Relaxed structures: I-43m Li3NbO4(110) on P63/mmc AgAlO2(10-10)

2 cells of Li3NbO4(110) on 3 of AgAlO2(10-10), with [001] along [1-210]; the film is strained by +3.4% and +3.0% in the plane and −1.3% along its normal. The learned potential PET-MAD placed the film on the substrate, for up to three pairs of terminations. DFT then relaxed up to 6 Å on each side of the interface, with the rest of the substrate held and the rest of the film rigid, and the same atoms of each slab alone.

The strained slab of I-43m Li3NbO4(110) alone (72 Li, 24 Nb and 96 O atoms), relaxed in r2SCAN+rVV10:
192
Lattice="8.6075 0 0 0 12.2236 0 0 0 30.72" pbc="T T F"
O 1.779 0.784 6.741
O 1.779 3.815 6.74
O 6.083 6.896 6.741
O 6.083 9.927 6.74
Li 8.564 0.57 6.957
Li 8.565 4.031 6.957
Li 4.261 6.681 6.957
Li 4.261 10.142 6.958
Nb 1.874 2.3 7.747
Nb 6.177 8.412 7.747
O 8.466 2.301 7.991
O 4.163 8.412 7.991
O 3.901 2.301 8.224
Li 1.95 5.181 8.169
O 3.986 5.314 8.203
O 8.291 5.399 8.204
Li 6.254 5.532 8.171
O 8.205 8.412 8.224
Li 6.253 11.292 8.169
O 8.289 11.426 8.203
O 3.987 11.511 8.204
Li 1.95 11.644 8.171
Li 6.568 2.302 8.388
Li 2.264 8.413 8.388
Nb 4.176 0.612 9.506
O 6.069 0.801 9.458
O 2.023 0.914 9.537
O 2.022 3.688 9.536
O 6.068 3.803 9.458
Nb 4.175 3.991 9.507
Nb 8.479 6.724 9.506
O 1.765 6.913 9.458
O 6.326 7.026 9.537
O 6.326 9.8 9.537
O 1.765 9.914 9.458
Nb 8.478 10.102 9.506
Li 8.313 0.782 9.563
Li 8.317 3.82 9.563
Li 4.01 6.894 9.563
Li 4.013 9.932 9.563
O 3.941 2.302 10.865
Li 6.388 2.303 10.943
O 8.519 2.302 10.944
O 4.056 5.211 10.947
O 8.361 5.505 10.948
Li 2.084 8.414 10.943
O 4.215 8.414 10.944
O 8.245 8.414 10.865
O 8.36 11.323 10.947
O 4.058 11.617 10.948
Li 6.247 5.298 11.118
Li 1.943 5.419 11.119
Li 1.942 11.41 11.118
Li 6.247 11.531 11.119
Nb 1.796 2.302 11.171
Nb 6.1 8.414 11.171
Li 8.328 0.646 12.348
Li 8.332 3.962 12.347
Li 4.024 6.757 12.348
Li 4.029 10.074 12.347
O 1.939 0.857 12.372
O 1.938 3.747 12.374
O 6.243 6.968 12.372
O 6.241 9.859 12.374
Li 4.025 0.646 12.539
O 6.246 0.856 12.514
O 6.239 3.75 12.515
Li 4.029 3.961 12.538
Li 8.329 6.757 12.539
O 1.942 6.968 12.514
O 1.935 9.862 12.515
Li 8.333 10.073 12.538
Nb 6.087 2.302 13.708
Nb 1.783 8.414 13.708
Li 1.951 5.281 13.773
Li 6.255 5.437 13.774
Li 6.255 11.393 13.773
Li 1.952 11.549 13.774
O 4.21 2.301 13.925
O 8.514 8.413 13.925
Li 2.095 2.307 13.966
O 8.252 2.307 14.024
O 8.342 5.242 13.963
O 4.042 5.478 13.962
O 3.949 8.419 14.024
Li 6.399 8.419 13.966
O 4.039 11.354 13.963
O 8.346 11.59 13.962
Nb 8.503 0.617 15.363
O 1.775 0.808 15.362
Li 3.911 0.798 15.358
O 6.339 0.943 15.362
O 6.351 3.65 15.36
O 1.779 3.8 15.36
Li 3.91 3.799 15.359
Nb 8.507 3.988 15.36
Nb 4.199 6.729 15.363
O 6.078 6.92 15.362
Li 8.215 6.91 15.358
O 2.035 7.054 15.362
O 2.047 9.762 15.36
O 6.083 9.911 15.36
Li 8.214 9.911 15.359
Nb 4.203 10.1 15.36
O 8.252 2.306 16.696
O 3.948 8.418 16.696
Li 2.097 2.307 16.753
O 4.208 2.304 16.795
O 8.347 5.238 16.762
O 4.042 5.478 16.762
Li 6.401 8.419 16.753
O 8.512 8.416 16.795
O 4.043 11.35 16.762
O 8.345 11.59 16.762
Li 1.95 5.281 16.945
Li 6.26 5.437 16.944
Li 6.253 11.393 16.945
Li 1.956 11.549 16.944
Nb 6.085 2.302 17.012
Nb 1.781 8.414 17.012
Li 4.024 0.646 18.183
O 6.243 0.857 18.207
O 6.241 3.747 18.209
Li 4.029 3.962 18.182
Li 8.328 6.757 18.183
O 1.939 6.968 18.207
O 1.938 9.859 18.209
Li 8.332 10.074 18.182
O 1.942 0.856 18.349
O 6.246 6.968 18.349
Li 8.329 0.646 18.374
O 1.935 3.75 18.35
Li 8.333 3.961 18.373
Li 4.025 6.757 18.374
O 6.239 9.862 18.35
Li 4.029 10.073 18.373
Nb 1.794 2.302 19.55
Li 6.255 5.302 19.589
Li 1.945 5.416 19.586
Nb 6.098 8.414 19.55
Li 1.951 11.414 19.589
Li 6.249 11.528 19.586
Li 6.381 2.303 19.768
O 8.515 2.299 19.773
O 4.053 5.216 19.768
O 8.362 5.499 19.769
Li 2.077 8.415 19.768
O 4.212 8.411 19.773
O 8.357 11.328 19.768
O 4.058 11.611 19.769
O 3.945 2.303 19.853
O 8.249 8.415 19.853
Li 8.298 0.79 21.147
Li 3.994 6.902 21.147
Nb 4.183 0.608 21.207
O 2.032 0.915 21.183
O 2.03 3.684 21.183
Li 8.303 3.809 21.151
Nb 4.181 3.994 21.203
Nb 8.487 6.719 21.207
O 6.336 7.027 21.183
O 6.334 9.795 21.183
Li 3.999 9.921 21.151
Nb 8.485 10.106 21.203
O 6.077 0.797 21.256
O 6.076 3.807 21.256
O 1.773 6.909 21.256
O 1.772 9.919 21.256
Li 6.572 2.301 22.316
Li 2.268 8.413 22.316
O 3.906 2.3 22.497
Li 1.958 5.163 22.543
O 3.988 5.314 22.51
O 8.296 5.395 22.51
Li 6.26 5.546 22.541
O 8.21 8.412 22.497
Li 6.262 11.275 22.543
O 8.292 11.426 22.51
O 3.993 11.507 22.51
Li 1.956 11.658 22.541
O 8.463 2.301 22.73
O 4.16 8.412 22.73
Nb 1.882 2.298 22.979
Nb 6.186 8.409 22.979
Li 8.566 0.571 23.734
Li 8.568 4.025 23.735
Li 4.262 6.682 23.734
Li 4.264 10.137 23.735
O 1.772 0.78 23.982
O 1.775 3.815 23.983
O 6.076 6.892 23.982
O 6.079 9.927 23.983
